Relaxed structures from a DFT study of an N vacancy near the interface of pseudomorphic Al0.25Ga0.75N on GaN(0001)

They can include metastable forms and reference structures, such as a clean host or a free molecule. Learned potentials proposed many of the starting structures, and made any amorphous part.

A periodic cell (Al20Ga140N159, charge +1), relaxed in HSE06:
319
Lattice="12.7344 0 0 0 11.0283 0 0 0 25.7721" pbc="T T T"
N 3.191 1.837 0.666
N 6.366 1.84 0.708
N 9.54 1.838 0.666
N 12.733 1.841 0.709
N 1.592 4.594 0.709
N 4.791 4.614 0.707
N 7.941 4.614 0.707
N 11.139 4.595 0.709
N 3.206 7.357 0.707
N 9.525 7.356 0.707
N 12.733 7.353 0.666
N 1.596 10.108 0.708
N 4.783 10.085 0.707
N 7.947 10.085 0.707
N 11.135 10.108 0.708
Ga 1.595 0.924 1.336
Ga 4.774 0.92 1.339
Ga 7.958 0.92 1.339
Ga 11.136 0.924 1.336
Ga 3.182 3.672 1.338
Ga 9.55 3.672 1.338
Ga 12.733 3.676 1.349
Ga 1.587 6.432 1.338
Ga 11.146 6.432 1.338
Ga 12.733 9.188 1.337
Ga 6.366 3.671 1.354
Ga 4.781 6.438 1.353
Ga 7.953 6.436 1.354
Ga 3.178 9.193 1.354
Ga 6.365 9.18 1.353
Ga 9.553 9.193 1.354
N 1.593 0.922 3.289
N 4.774 0.915 3.289
N 7.958 0.915 3.289
N 11.139 0.922 3.289
N 3.186 3.676 3.289
N 6.366 3.673 3.299
N 9.546 3.676 3.289
N 12.733 3.678 3.298
N 1.592 6.435 3.289
N 4.784 6.438 3.29
N 7.948 6.438 3.291
N 11.14 6.435 3.289
N 3.182 9.19 3.299
N 6.366 9.178 3.29
N 9.55 9.19 3.299
N 12.733 9.189 3.29
Ga -0.001 1.838 3.933
Ga 3.182 1.837 3.936
Ga 6.366 1.833 3.937
Ga 9.55 1.837 3.936
Ga 1.591 4.595 3.934
Ga 4.775 4.589 3.938
Ga 7.957 4.589 3.938
Ga 11.141 4.595 3.934
Ga -0.001 7.354 3.936
Ga 3.178 7.356 3.937
Ga 9.555 7.356 3.937
Ga 1.587 10.113 3.934
Ga 4.769 10.11 3.938
Ga 7.963 10.11 3.938
Ga 11.145 10.113 3.934
Ga 6.366 7.351 3.957
N -0.001 1.838 5.885
N 3.184 1.838 5.886
N 6.366 1.838 5.886
N 9.549 1.838 5.886
N 1.592 4.595 5.885
N 4.775 4.597 5.885
N 7.958 4.597 5.886
N 11.14 4.595 5.885
N -0.001 7.352 5.886
N 3.184 7.351 5.885
N 6.366 7.352 5.896
N 9.548 7.351 5.885
N 1.591 10.109 5.886
N 4.776 10.108 5.886
N 7.956 10.108 5.886
N 11.141 10.109 5.886
Ga 1.59 0.919 6.527
Ga 4.774 0.919 6.529
Ga 7.958 0.919 6.529
Ga 11.142 0.919 6.527
Ga -0.001 3.676 6.527
Ga 3.182 3.676 6.528
Ga 6.366 3.676 6.53
Ga 9.55 3.676 6.528
Ga 1.59 6.432 6.528
Ga 4.772 6.432 6.534
Ga 7.96 6.432 6.534
Ga 11.142 6.432 6.528
Ga -0.001 9.191 6.527
Ga 3.182 9.19 6.529
Ga 6.366 9.192 6.534
Ga 9.55 9.191 6.529
N 1.591 0.919 8.479
N 4.774 0.918 8.48
N 7.957 0.918 8.48
N 11.141 0.919 8.479
N 3.183 3.676 8.479
N 6.366 3.676 8.482
N 9.549 3.676 8.479
N 12.733 3.676 8.481
N 1.591 6.433 8.479
N 4.774 6.433 8.482
N 7.958 6.433 8.482
N 11.141 6.433 8.479
N -0.001 9.19 8.479
N 3.183 9.19 8.482
N 6.366 9.19 8.482
N 9.549 9.19 8.482
Ga -0.001 1.837 9.119
Ga 3.182 1.838 9.118
Ga 6.366 1.836 9.121
Ga 9.55 1.838 9.118
Ga 1.592 4.596 9.12
Ga 4.773 4.595 9.122
Ga 7.959 4.595 9.122
Ga 11.14 4.596 9.12
Ga -0.001 7.352 9.117
Ga 3.182 7.351 9.122
Ga 6.366 7.352 9.121
Ga 9.55 7.351 9.122
Ga 1.589 10.11 9.12
Ga 4.775 10.11 9.122
Ga 7.957 10.11 9.122
Ga 11.143 10.11 9.12
N -0.001 1.835 11.074
N 3.183 1.838 11.069
N 6.366 1.835 11.075
N 9.55 1.838 11.069
N 1.593 4.596 11.074
N 4.772 4.596 11.076
N 7.96 4.596 11.076
N 11.139 4.596 11.074
N 3.183 7.349 11.076
N 9.55 7.349 11.076
N -0.001 7.352 11.069
N 6.366 7.352 11.071
N 1.589 10.11 11.075
N 4.777 10.11 11.076
N 7.956 10.11 11.076
N 11.144 10.11 11.074
Ga 1.592 0.92 11.713
Ga 4.772 0.92 11.714
Ga 7.96 0.92 11.714
Ga 11.14 0.92 11.713
Ga -0.001 3.676 11.702
Ga 3.182 3.674 11.714
Ga 6.366 3.676 11.704
Ga 9.55 3.674 11.714
Ga 1.588 6.434 11.714
Ga 4.776 6.434 11.715
Ga 7.956 6.434 11.715
Ga 11.144 6.434 11.714
Ga -0.001 9.188 11.713
Ga 3.182 9.19 11.703
Ga 6.366 9.188 11.715
Ga 9.55 9.19 11.703
N 12.733 3.676 13.65
N 1.621 0.936 13.674
N 4.744 0.936 13.675
N 7.988 0.936 13.675
N 11.111 0.936 13.674
N 3.182 3.641 13.674
N 9.549 3.641 13.674
N 6.366 3.676 13.652
N 1.561 6.45 13.674
N 4.804 6.451 13.676
N 7.928 6.45 13.676
N 11.171 6.451 13.674
N 3.182 9.19 13.651
N 6.366 9.155 13.676
N 9.549 9.19 13.651
N 12.733 9.155 13.674
Ga -0.001 1.84 14.288
Al 3.182 1.838 14.275
Ga 6.366 1.84 14.289
Al 9.55 1.838 14.275
Ga 1.589 4.594 14.288
Ga 4.775 4.594 14.29
Ga 7.956 4.594 14.29
Ga 11.143 4.594 14.288
Al -0.001 7.352 14.275
Ga 3.182 7.354 14.289
Al 6.366 7.352 14.277
Ga 9.55 7.354 14.289
Ga 1.592 10.108 14.288
Ga 4.772 10.108 14.29
Ga 7.959 10.108 14.29
Ga 11.14 10.108 14.288
N 3.182 1.838 16.172
N 9.55 1.838 16.172
N -0.001 1.873 16.247
N 6.366 1.873 16.247
N 1.56 4.577 16.247
N 4.804 4.578 16.249
N 7.928 4.578 16.249
N 11.172 4.578 16.247
N -0.001 7.352 16.172
N 3.183 7.387 16.249
N 6.366 7.352 16.175
N 9.549 7.387 16.249
N 1.621 10.092 16.247
N 4.744 10.091 16.249
N 7.988 10.092 16.249
N 11.111 10.092 16.247
Ga 1.597 0.923 16.846
Ga 4.766 0.924 16.845
Ga 7.965 0.924 16.845
Ga 11.135 0.923 16.846
Ga 3.181 3.667 16.845
Al 6.366 3.676 16.842
Ga 9.55 3.667 16.845
Al 12.733 3.676 16.842
Ga 1.583 6.437 16.845
Ga 4.781 6.437 16.847
Ga 7.951 6.437 16.847
Ga 11.149 6.437 16.845
Al 3.181 9.191 16.842
Ga 6.366 9.182 16.847
Al 9.55 9.191 16.842
Ga 12.733 9.182 16.845
N 6.366 3.675 18.739
N 12.733 3.676 18.738
N 3.181 9.191 18.738
N 9.55 9.191 18.738
N 1.623 0.938 18.806
N 4.741 0.938 18.807
N 7.99 0.939 18.807
N 11.109 0.938 18.806
N 3.181 3.638 18.807
N 9.55 3.638 18.807
N 1.557 6.451 18.807
N 4.807 6.452 18.812
N 7.925 6.452 18.812
N 11.174 6.452 18.807
N 6.366 9.152 18.812
N 12.733 9.152 18.807
Al 3.181 1.838 19.404
Ga 6.366 1.844 19.404
Al 9.551 1.838 19.404
Ga 12.733 1.846 19.405
Ga 1.583 4.591 19.405
Ga 4.779 4.588 19.401
Ga 7.952 4.588 19.401
Ga 11.149 4.591 19.405
Al -0.001 7.353 19.404
Ga 3.179 7.361 19.4
Al 6.366 7.352 19.405
Ga 9.553 7.361 19.4
Ga 1.595 10.107 19.404
Ga 4.764 10.107 19.4
Ga 7.967 10.108 19.4
Ga 11.136 10.107 19.404
N 3.182 1.838 21.299
N 9.55 1.838 21.299
N -0.001 7.353 21.299
N 6.366 7.352 21.313
N 6.366 1.874 21.368
N 12.733 1.875 21.368
N 1.558 4.577 21.369
N 4.805 4.573 21.368
N 7.926 4.573 21.368
N 11.173 4.577 21.369
N 3.179 7.39 21.368
N 9.553 7.39 21.368
N 1.622 10.091 21.367
N 4.739 10.092 21.367
N 7.992 10.093 21.367
N 11.109 10.091 21.367
Ga 4.767 6.429 21.939
Ga 7.965 6.429 21.939
Ga 6.366 9.198 21.939
Ga 1.596 0.923 21.966
Ga 4.765 0.926 21.965
Ga 7.967 0.927 21.965
Ga 11.135 0.923 21.966
Ga 3.178 3.665 21.965
Al 6.366 3.673 21.965
Ga 9.553 3.665 21.965
Al 12.733 3.675 21.968
Ga 1.579 6.436 21.965
Ga 11.152 6.436 21.965
Al 3.178 9.192 21.965
Al 9.553 9.192 21.965
Ga 12.733 9.183 21.965
N 1.625 0.94 23.927
N 4.74 0.936 23.928
N 7.991 0.936 23.928
N 11.106 0.94 23.927
N 3.185 3.637 23.929
N 9.547 3.638 23.929
N 6.365 3.675 23.864
N 12.733 3.677 23.865
N 7.927 6.45 23.93
N 1.558 6.454 23.929
N 4.804 6.45 23.93
N 11.173 6.454 23.929
N 3.182 9.19 23.863
N 6.365 9.155 23.929
N 9.549 9.19 23.863
N 12.733 9.151 23.927
Al 6.366 7.352 24.349
Al 3.182 1.837 24.536
Ga 6.366 1.839 24.525
Al 9.55 1.837 24.536
Ga 12.733 1.844 24.526
Ga 1.585 4.592 24.527
Ga 4.779 4.582 24.525
Ga 7.952 4.582 24.524
Ga 11.146 4.592 24.527
Ga 3.173 7.364 24.524
Ga 9.558 7.364 24.524
Al 12.733 7.354 24.536
Ga 1.591 10.11 24.525
Ga 4.759 10.11 24.524
Ga 7.972 10.11 24.524
Ga 11.14 10.11 24.526

A periodic cell (Al20Ga140N159, net moment 1 μB), relaxed in HSE06:
319
Lattice="12.7344 0 0 0 11.0283 0 0 0 25.7721" pbc="T T T"
N 0.008 1.842 0.712
N 3.198 1.805 0.67
N 6.376 1.852 0.715
N 9.551 1.88 0.672
N 1.587 4.582 0.709
N 4.756 4.558 0.696
N 11.144 4.604 0.713
N 7.928 4.688 0.731
N 0.005 7.354 0.666
N 3.162 7.35 0.696
N 9.586 7.378 0.707
N 4.846 10.043 0.732
N 1.616 10.102 0.713
N 11.163 10.127 0.713
N 8.007 10.15 0.708
Ga 4.812 6.441 1.226
Ga 1.602 0.912 1.337
Ga 4.8 0.892 1.338
Ga 7.975 0.948 1.342
Ga 11.138 0.941 1.337
Ga 3.176 3.647 1.335
Ga 6.364 3.697 1.349
Ga 9.533 3.72 1.34
Ga 12.729 3.676 1.349
Ga 1.586 6.426 1.335
Ga 11.157 6.442 1.34
Ga 0.016 9.187 1.335
Ga 3.211 9.177 1.348
Ga 7.92 6.59 1.357
Ga 6.493 9.102 1.364
Ga 9.576 9.209 1.35
N 4.798 6.445 3.233
N 1.598 0.922 3.294
N 4.781 0.92 3.292
N 7.967 0.929 3.298
N 11.144 0.929 3.294
N 0.001 3.68 3.302
N 3.185 3.674 3.29
N 6.371 3.681 3.299
N 9.551 3.687 3.295
N 1.596 6.434 3.291
N 7.963 6.445 3.314
N 11.151 6.441 3.297
N 0.008 9.192 3.293
N 3.192 9.192 3.299
N 6.379 9.197 3.321
N 9.562 9.2 3.304
Ga 0.005 1.841 3.931
Ga 3.19 1.839 3.931
Ga 6.371 1.843 3.931
Ga 9.556 1.85 3.934
Ga 1.596 4.596 3.929
Ga 4.779 4.61 3.907
Ga 7.96 4.605 3.929
Ga 11.144 4.603 3.933
Ga 3.201 7.348 3.907
Ga 0.009 7.356 3.934
Ga 6.369 7.357 3.939
Ga 9.56 7.363 3.937
Ga 1.6 10.11 3.929
Ga 4.783 10.113 3.93
Ga 7.973 10.12 3.94
Ga 11.154 10.118 3.931
N 0.005 1.841 5.888
N 3.188 1.841 5.886
N 6.37 1.842 5.888
N 9.555 1.844 5.89
N 1.595 4.598 5.885
N 4.777 4.603 5.872
N 7.962 4.6 5.888
N 11.146 4.6 5.889
N 0.006 7.356 5.889
N 3.192 7.352 5.872
N 6.367 7.355 5.894
N 9.556 7.358 5.893
N 1.597 10.111 5.886
N 4.779 10.113 5.889
N 7.966 10.116 5.895
N 11.149 10.115 5.888
Ga 1.596 0.921 6.521
Ga 4.779 0.922 6.523
Ga 7.962 0.926 6.525
Ga 11.147 0.924 6.524
Ga 0.003 3.679 6.523
Ga 3.189 3.681 6.516
Ga 6.367 3.682 6.518
Ga 9.553 3.682 6.524
Ga 1.6 6.436 6.517
Ga 4.777 6.435 6.522
Ga 7.963 6.437 6.523
Ga 11.148 6.437 6.525
Ga 0.005 9.194 6.523
Ga 3.189 9.189 6.518
Ga 6.371 9.195 6.522
Ga 9.557 9.196 6.528
N 1.593 0.921 8.478
N 4.777 0.921 8.479
N 7.96 0.923 8.481
N 11.144 0.922 8.48
N 0.002 3.678 8.482
N 3.186 3.679 8.474
N 6.367 3.679 8.478
N 9.552 3.679 8.48
N 1.595 6.435 8.475
N 4.776 6.434 8.479
N 7.961 6.436 8.48
N 11.145 6.435 8.481
N 0.002 9.193 8.479
N 3.185 9.19 8.478
N 6.369 9.193 8.479
N 9.553 9.193 8.485
Ga 0.002 1.839 9.115
Ga 3.185 1.841 9.111
Ga 6.368 1.84 9.115
Ga 9.552 1.841 9.114
Ga 1.595 4.598 9.112
Ga 4.775 4.598 9.115
Ga 7.96 4.598 9.115
Ga 11.143 4.598 9.116
Ga 0.003 7.354 9.112
Ga 3.185 7.352 9.115
Ga 6.368 7.354 9.112
Ga 9.553 7.353 9.116
Ga 1.593 10.111 9.114
Ga 4.778 10.111 9.114
Ga 7.959 10.113 9.116
Ga 11.146 10.113 9.117
N 0 1.836 11.073
N 3.183 1.839 11.066
N 6.367 1.836 11.073
N 9.55 1.839 11.069
N 1.594 4.597 11.071
N 4.772 4.597 11.073
N 7.96 4.597 11.073
N 11.14 4.597 11.074
N 3.183 7.35 11.073
N 0 7.353 11.067
N 6.366 7.353 11.068
N 9.55 7.35 11.074
N 1.589 10.111 11.072
N 4.777 10.111 11.072
N 7.956 10.112 11.074
N 11.145 10.111 11.075
Ga 1.593 0.92 11.709
Ga 4.773 0.921 11.709
Ga 7.96 0.921 11.711
Ga 11.14 0.921 11.711
Ga -0.001 3.677 11.698
Ga 3.183 3.674 11.71
Ga 6.366 3.677 11.699
Ga 9.55 3.675 11.711
Ga 1.589 6.434 11.71
Ga 4.777 6.435 11.71
Ga 7.956 6.435 11.71
Ga 11.144 6.435 11.71
Ga 0 9.188 11.71
Ga 3.183 9.191 11.698
Ga 6.366 9.188 11.71
Ga 9.55 9.191 11.7
N 6.364 3.675 13.648
N 12.731 3.675 13.647
N 3.181 9.189 13.648
N 9.548 9.189 13.649
N 1.619 0.935 13.671
N 4.743 0.935 13.671
N 7.986 0.935 13.672
N 11.109 0.935 13.673
N 3.18 3.64 13.671
N 9.547 3.64 13.672
N 1.559 6.449 13.672
N 4.803 6.449 13.672
N 7.926 6.45 13.672
N 11.169 6.45 13.672
N 6.364 9.154 13.672
N 12.731 9.155 13.672
Al 3.181 1.836 14.273
Ga 6.364 1.838 14.288
Al 9.547 1.837 14.275
Ga 12.731 1.839 14.287
Ga 1.587 4.593 14.287
Ga 4.774 4.593 14.287
Ga 7.954 4.593 14.288
Ga 11.141 4.593 14.287
Ga 3.18 7.353 14.287
Al 6.364 7.351 14.274
Ga 9.547 7.353 14.288
Al 12.731 7.351 14.273
Ga 1.59 10.107 14.287
Ga 4.771 10.107 14.287
Ga 7.957 10.107 14.288
Ga 11.138 10.107 14.288
N 3.179 1.834 16.169
N 9.545 1.836 16.171
N 6.363 1.87 16.245
N 12.729 1.87 16.245
N 1.556 4.574 16.243
N 4.801 4.574 16.245
N 7.924 4.575 16.245
N 11.167 4.575 16.245
N 6.362 7.35 16.17
N 12.728 7.35 16.169
N 3.178 7.385 16.245
N 9.545 7.385 16.246
N 1.617 10.089 16.244
N 4.741 10.089 16.244
N 7.984 10.089 16.246
N 11.107 10.089 16.246
Ga 1.594 0.92 16.847
Ga 4.764 0.92 16.848
Ga 7.961 0.92 16.85
Ga 11.13 0.921 16.849
Ga 3.177 3.663 16.845
Al 6.363 3.672 16.843
Ga 9.545 3.666 16.849
Al 12.728 3.673 16.843
Ga 1.578 6.434 16.845
Ga 4.777 6.434 16.847
Ga 7.946 6.435 16.848
Ga 11.143 6.435 16.848
Al 3.179 9.189 16.842
Ga 6.362 9.179 16.848
Al 9.545 9.188 16.846
Ga 12.729 9.18 16.847
N 6.363 3.67 18.736
N 12.725 3.672 18.736
N 3.178 9.189 18.735
N 9.543 9.186 18.741
N 1.617 0.934 18.805
N 4.737 0.932 18.806
N 7.985 0.933 18.809
N 11.103 0.935 18.806
N 3.174 3.631 18.802
N 9.542 3.636 18.807
N 1.549 6.447 18.802
N 4.799 6.447 18.806
N 7.918 6.448 18.807
N 11.165 6.449 18.807
N 6.361 9.148 18.807
N 12.727 9.15 18.805
Al 3.177 1.831 19.408
Ga 6.361 1.841 19.412
Al 9.544 1.835 19.411
Ga 12.728 1.842 19.41
Ga 1.577 4.586 19.406
Ga 4.774 4.581 19.401
Ga 7.945 4.588 19.411
Ga 11.141 4.587 19.41
Al 6.359 7.348 19.407
Al 12.725 7.349 19.407
Ga 3.171 7.358 19.4
Ga 9.542 7.356 19.412
Ga 1.591 10.102 19.409
Ga 4.763 10.1 19.412
Ga 7.958 10.101 19.414
Ga 11.13 10.103 19.41
N 3.179 1.826 21.299
N 9.542 1.837 21.302
N 6.354 7.345 21.301
N 12.722 7.349 21.296
N 6.36 1.869 21.37
N 12.728 1.871 21.368
N 1.55 4.569 21.363
N 4.798 4.56 21.357
N 7.917 4.577 21.373
N 11.164 4.572 21.369
N 3.166 7.388 21.356
N 9.537 7.385 21.375
N 1.618 10.085 21.367
N 4.741 10.081 21.374
N 7.98 10.084 21.376
N 11.103 10.088 21.369
Ga 4.756 6.421 21.937
Ga 1.592 0.917 21.972
Ga 4.763 0.914 21.978
Ga 7.96 0.92 21.975
Ga 11.127 0.922 21.974
Ga 3.172 3.655 21.967
Al 6.359 3.67 21.973
Ga 9.54 3.667 21.978
Al 12.724 3.671 21.972
Ga 1.57 6.431 21.965
Ga 7.937 6.436 21.976
Ga 11.14 6.434 21.972
Al 3.177 9.185 21.972
Ga 6.36 9.17 21.979
Al 9.545 9.188 21.975
Ga 12.727 9.178 21.972
N 1.62 0.931 23.928
N 4.743 0.92 23.938
N 7.989 0.935 23.929
N 11.1 0.943 23.931
N 3.169 3.616 23.922
N 9.533 3.647 23.937
N 6.362 3.672 23.866
N 12.722 3.673 23.865
N 1.539 6.443 23.92
N 4.763 6.423 23.888
N 11.163 6.452 23.926
N 12.731 9.148 23.928
N 3.184 9.185 23.866
N 9.55 9.192 23.865
N 7.896 6.464 23.955
N 6.365 9.118 23.959
Al 3.181 1.82 24.543
Ga 6.366 1.839 24.536
Al 9.543 1.846 24.546
Ga 12.731 1.841 24.532
Ga 1.578 4.583 24.528
Ga 4.762 4.567 24.523
Ga 11.138 4.594 24.534
Al 6.299 7.308 24.497
Al 12.724 7.349 24.541
Ga 3.157 7.351 24.522
Ga 9.546 7.365 24.537
Ga 1.595 10.101 24.533
Ga 7.969 10.105 24.539
Ga 11.139 10.111 24.534
Ga 7.937 4.602 24.553
Ga 4.775 10.087 24.553

A periodic cell (Al20Ga140N159, charge -1), relaxed in HSE06:
319
Lattice="12.7344 0 0 0 11.0283 0 0 0 25.7721" pbc="T T T"
N 0.015 1.842 0.716
N 3.204 1.785 0.674
N 6.383 1.863 0.722
N 9.559 1.907 0.68
N 4.736 4.527 0.683
N 1.584 4.574 0.707
N 11.148 4.608 0.719
N 3.132 7.348 0.683
N 0.012 7.354 0.668
N 9.634 7.394 0.71
N 1.63 10.098 0.716
N 11.183 10.141 0.718
N 8.045 10.19 0.713
N 7.921 4.74 0.754
N 4.891 10.015 0.753
Ga 4.871 6.471 1.066
Ga 1.608 0.905 1.339
Ga 4.819 0.871 1.338
Ga 7.985 0.966 1.346
Ga 11.139 0.954 1.338
Ga 3.178 3.636 1.331
Ga 6.362 3.722 1.343
Ga 9.519 3.754 1.344
Ga 1.592 6.422 1.331
Ga 11.169 6.447 1.343
Ga 0.03 9.185 1.334
Ga 3.238 9.163 1.341
Ga 12.729 3.676 1.35
Ga 7.911 6.726 1.397
Ga 6.602 9.033 1.403
Ga 9.594 9.221 1.35
N 4.827 6.46 3.183
N 1.605 0.924 3.299
N 4.788 0.928 3.297
N 7.979 0.942 3.308
N 11.153 0.935 3.299
N 0.007 3.683 3.306
N 3.192 3.679 3.291
N 6.38 3.688 3.301
N 9.562 3.693 3.303
N 1.609 6.435 3.292
N 11.167 6.447 3.306
N 0.019 9.195 3.296
N 3.204 9.197 3.299
N 9.576 9.208 3.314
N 7.991 6.446 3.361
N 6.393 9.223 3.368
Ga 0.015 1.845 3.929
Ga 3.201 1.846 3.925
Ga 6.377 1.853 3.926
Ga 9.565 1.859 3.934
Ga 1.606 4.6 3.923
Ga 4.79 4.637 3.874
Ga 7.969 4.612 3.93
Ga 11.152 4.609 3.933
Ga 3.234 7.344 3.874
Ga 0.026 7.359 3.932
Ga 6.382 7.366 3.929
Ga 9.577 7.369 3.947
Ga 1.615 10.11 3.924
Ga 4.795 10.12 3.93
Ga 7.986 10.133 3.95
Ga 11.166 10.123 3.93
N 0.013 1.845 5.891
N 3.195 1.846 5.888
N 6.376 1.847 5.891
N 9.565 1.85 5.896
N 1.602 4.601 5.886
N 4.784 4.611 5.859
N 7.969 4.599 5.899
N 11.154 4.604 5.895
N 0.017 7.361 5.893
N 3.203 7.354 5.86
N 6.375 7.359 5.9
N 9.572 7.366 5.909
N 1.606 10.115 5.887
N 4.783 10.12 5.898
N 7.981 10.125 5.91
N 11.161 10.12 5.893
Ga 1.605 0.924 6.516
Ga 4.785 0.926 6.52
Ga 7.97 0.934 6.525
Ga 11.155 0.928 6.522
Ga 0.012 3.684 6.52
Ga 3.2 3.688 6.504
Ga 6.37 3.689 6.509
Ga 9.56 3.687 6.524
Ga 1.614 6.441 6.506
Ga 4.786 6.439 6.513
Ga 7.97 6.442 6.514
Ga 11.159 6.442 6.526
Ga 0.015 9.198 6.52
Ga 3.198 9.189 6.509
Ga 6.379 9.2 6.513
Ga 9.569 9.203 6.531
N 1.599 0.923 8.478
N 4.782 0.925 8.481
N 7.965 0.928 8.486
N 11.15 0.925 8.483
N 0.008 3.681 8.483
N 3.192 3.682 8.471
N 6.37 3.683 8.478
N 9.558 3.682 8.485
N 1.602 6.438 8.472
N 4.781 6.437 8.477
N 7.967 6.439 8.481
N 11.152 6.438 8.486
N 0.008 9.196 8.481
N 3.19 9.191 8.477
N 6.375 9.197 8.48
N 9.561 9.198 8.493
Ga 0.008 1.841 9.112
Ga 3.19 1.845 9.106
Ga 6.372 1.845 9.111
Ga 9.558 1.844 9.113
Ga 1.602 4.601 9.106
Ga 4.779 4.601 9.11
Ga 7.964 4.601 9.109
Ga 11.149 4.6 9.114
Ga 0.011 7.356 9.108
Ga 3.191 7.354 9.11
Ga 6.374 7.357 9.105
Ga 9.558 7.355 9.113
Ga 1.6 10.113 9.109
Ga 4.783 10.113 9.107
Ga 7.963 10.116 9.112
Ga 11.153 10.116 9.117
N 0.002 1.837 11.073
N 3.185 1.841 11.065
N 6.369 1.838 11.073
N 9.553 1.84 11.07
N 1.596 4.598 11.069
N 4.774 4.598 11.071
N 7.962 4.598 11.072
N 11.142 4.598 11.075
N 0.003 7.354 11.067
N 3.185 7.351 11.072
N 6.369 7.354 11.065
N 9.553 7.351 11.074
N 1.592 10.112 11.071
N 4.779 10.112 11.07
N 7.958 10.113 11.074
N 11.148 10.113 11.076
Ga 1.596 0.922 11.706
Ga 4.774 0.922 11.705
Ga 7.962 0.922 11.709
Ga 11.142 0.922 11.711
Ga 0.002 3.678 11.695
Ga 3.185 3.675 11.706
Ga 6.368 3.678 11.696
Ga 9.551 3.676 11.709
Ga 1.592 6.435 11.707
Ga 4.779 6.436 11.706
Ga 7.958 6.436 11.707
Ga 11.146 6.436 11.708
Ga 0.002 9.189 11.708
Ga 3.185 9.191 11.695
Ga 6.368 9.189 11.706
Ga 9.552 9.192 11.697
N 6.363 3.674 13.646
N 12.73 3.674 13.645
N 3.18 9.188 13.645
N 9.547 9.189 13.647
N 1.618 0.935 13.669
N 4.742 0.934 13.668
N 7.986 0.935 13.671
N 11.108 0.935 13.673
N 3.179 3.639 13.669
N 9.547 3.639 13.671
N 1.557 6.449 13.67
N 4.802 6.449 13.669
N 7.925 6.449 13.669
N 11.168 6.449 13.67
N 6.364 9.154 13.669
N 12.73 9.154 13.671
Al 3.18 1.834 14.271
Ga 6.363 1.837 14.286
Al 9.546 1.836 14.275
Ga 12.73 1.838 14.287
Ga 1.585 4.591 14.285
Ga 4.773 4.591 14.285
Ga 7.953 4.593 14.286
Ga 11.139 4.592 14.287
Ga 3.179 7.352 14.285
Al 6.363 7.35 14.271
Ga 9.546 7.353 14.287
Al 12.729 7.35 14.272
Ga 1.589 10.106 14.285
Ga 4.77 10.106 14.284
Ga 7.957 10.106 14.288
Ga 11.136 10.106 14.289
N 3.176 1.83 16.165
N 9.541 1.833 16.17
N 6.36 1.866 16.242
N 12.725 1.868 16.243
N 1.551 4.571 16.239
N 4.797 4.571 16.241
N 7.92 4.573 16.241
N 11.163 4.573 16.243
N 6.358 7.347 16.166
N 12.722 7.348 16.166
N 3.174 7.383 16.241
N 9.541 7.383 16.243
N 1.612 10.087 16.241
N 4.738 10.087 16.239
N 7.981 10.087 16.244
N 11.102 10.087 16.245
Ga 1.59 0.918 16.849
Ga 4.76 0.916 16.85
Ga 3.172 3.659 16.843
Al 6.36 3.669 16.842
Al 12.723 3.67 16.844
Ga 1.572 6.431 16.843
Ga 4.773 6.431 16.845
Ga 7.942 6.432 16.848
Al 3.175 9.187 16.84
Ga 6.358 9.177 16.849
Al 9.54 9.185 16.85
Ga 12.724 9.177 16.849
Ga 7.958 0.917 16.854
Ga 11.125 0.918 16.852
Ga 9.54 3.663 16.852
Ga 11.138 6.433 16.851
N 6.36 3.664 18.73
N 12.717 3.667 18.734
N 3.172 9.189 18.729
N 9.535 9.182 18.742
N 1.61 0.929 18.803
N 4.732 0.926 18.804
N 7.979 0.927 18.81
N 11.095 0.931 18.807
N 3.166 3.623 18.795
N 9.534 3.632 18.807
N 1.538 6.442 18.794
N 4.791 6.441 18.799
N 7.911 6.444 18.801
N 11.155 6.445 18.806
N 6.355 9.144 18.802
N 12.72 9.146 18.803
Al 3.172 1.824 19.411
Ga 6.355 1.836 19.418
Al 9.536 1.832 19.418
Ga 12.721 1.838 19.415
Ga 1.57 4.581 19.406
Ga 4.768 4.571 19.395
Ga 7.937 4.587 19.419
Ga 11.133 4.583 19.417
Al 6.352 7.343 19.407
Al 12.715 7.345 19.409
Ga 3.16 7.356 19.394
Ga 9.53 7.351 19.422
Ga 1.586 10.097 19.413
Ga 4.76 10.094 19.419
Ga 7.949 10.094 19.425
Ga 11.121 10.098 19.417
N 3.173 1.813 21.297
N 9.533 1.835 21.305
N 4.789 4.541 21.338
N 6.34 7.337 21.289
N 12.708 7.345 21.293
N 3.145 7.388 21.337
N 6.353 1.862 21.371
N 12.72 1.865 21.369
N 1.541 4.562 21.358
N 7.906 4.577 21.374
N 11.154 4.567 21.37
N 9.521 7.379 21.379
N 1.609 10.08 21.366
N 4.737 10.072 21.375
N 7.968 10.075 21.382
N 11.094 10.085 21.371
Ga 4.736 6.408 21.913
Ga 1.585 0.91 21.979
Ga 4.759 0.902 21.99
Ga 7.951 0.912 21.986
Ga 11.117 0.919 21.983
Ga 3.164 3.645 21.967
Al 6.352 3.665 21.978
Ga 9.525 3.667 21.991
Al 12.715 3.667 21.977
Ga 1.559 6.425 21.965
Ga 7.912 6.437 22.005
Ga 11.126 6.43 21.98
Ga 6.35 9.147 22.008
Al 3.171 9.179 21.975
Al 9.534 9.182 21.986
Ga 12.719 9.172 21.978
N 4.706 6.388 23.822
N 1.613 0.922 23.93
N 4.742 0.905 23.946
N 7.983 0.93 23.933
N 11.092 0.943 23.936
N 3.151 3.595 23.915
N 6.357 3.668 23.866
N 9.518 3.651 23.945
N 12.71 3.667 23.866
N 1.516 6.433 23.911
N 11.148 6.45 23.927
N 12.725 9.144 23.93
N 3.182 9.181 23.864
N 9.545 9.19 23.869
N 7.864 6.472 23.97
N 6.359 9.086 23.976
Ga 6.362 1.839 24.546
Ga 12.727 1.837 24.538
Ga 1.571 4.576 24.529
Ga 4.745 4.556 24.515
Ga 11.128 4.594 24.541
Ga 3.141 7.339 24.513
Al 12.711 7.344 24.546
Ga 1.597 10.091 24.54
Ga 11.132 10.108 24.542
Al 3.179 1.805 24.55
Al 9.534 1.85 24.555
Ga 7.92 4.622 24.579
Al 6.209 7.253 24.59
Ga 9.524 7.362 24.552
Ga 4.786 10.064 24.578
Ga 7.957 10.094 24.556
